Relaxed point defects in HgSnIn2S6 (I41/amd)

Each is one defect in a periodic cell, named by the atoms that it adds and removes. Nearby atoms may have rearranged, and its site needn't be the most stable one. Unless it was free, the lattice is the bulk crystal's, which may come from another functional.

One interstitial Ag atom (AgHg8In16S48Sn8), relaxed in r2SCAN with the lattice free:
81
Lattice="7.705 7.7051 0 7.7205 -7.7205 0 -11.5808 11.5808 -16.263" pbc="T T T"
S -5.642 5.806 -16.232
S -2.081 5.806 -16.232
Sn -3.866 11.595 -16.238
S -5.647 13.517 -16.247
S -2.092 13.52 -16.247
Sn -3.872 15.442 -16.238
Hg -7.722 9.666 -14.71
Hg -0.009 9.658 -14.704
S -3.862 3.954 -13.737
S -3.861 7.658 -13.737
S -3.869 11.67 -13.714
S -3.869 15.368 -13.714
In -5.682 5.808 -13.558
In -2.042 5.804 -13.558
In -5.694 13.519 -13.557
In -2.045 13.519 -13.557
S -0.006 4.086 -13.469
S -0.005 7.514 -13.472
S -0.013 11.803 -13.472
S -0.012 15.231 -13.469
S -1.721 5.801 -10.958
S 1.706 5.802 -10.955
S -1.725 13.515 -10.955
S 1.703 13.515 -10.958
In 0.001 0.126 -10.869
In -0.003 3.766 -10.869
In -0.009 7.834 -10.87
In -0.009 11.483 -10.87
S -1.853 1.945 -10.69
S 1.851 1.946 -10.69
S -1.858 9.658 -10.713
S 1.84 9.658 -10.713
Hg -3.862 5.806 -9.717
Hg 3.851 5.798 -9.724
S -0.002 0.165 -8.195
Sn -1.935 1.947 -8.159
Sn 1.933 1.944 -8.159
S -0.001 3.726 -8.195
S -0.01 7.881 -8.18
Sn -1.933 9.661 -8.189
Sn 1.915 9.656 -8.189
S -0.008 11.436 -8.18
S 3.864 0.16 -8.104
S 3.864 3.725 -8.104
S 3.838 7.872 -8.104
S 3.839 11.437 -8.104
Hg -0.005 5.769 -6.619
Hg 7.708 5.828 -6.619
S 2.001 1.942 -5.617
S 5.663 1.943 -5.605
S 2.039 9.654 -5.605
S 5.701 9.655 -5.617
In 3.812 0.091 -5.441
In 3.81 3.793 -5.442
In 3.892 7.803 -5.442
In 3.89 11.505 -5.441
S 2.129 -1.933 -5.33
S 5.589 -1.896 -5.33
S 2.121 5.815 -5.33
S 5.581 5.781 -5.33
Ag 7.711 1.938 -4.082
S 3.841 -3.645 -2.834
S 3.877 -0.185 -2.834
S 3.868 4.068 -2.834
S 3.834 7.528 -2.834
In 5.865 -1.961 -2.723
In 9.566 -1.964 -2.722
In 5.856 5.839 -2.722
In 9.558 5.837 -2.723
S 7.716 -0.11 -2.56
S 7.707 3.986 -2.56
S 7.715 -3.772 -2.547
S 7.708 7.648 -2.547
Hg 3.822 1.942 -1.545
Hg 11.601 1.934 -1.545
S 5.933 -1.91 -0.06
S 9.498 -1.909 -0.06
S 5.925 5.785 -0.06
S 9.49 5.786 -0.06
Sn 7.721 -7.709 -0.006
Sn 7.718 -3.841 -0.006
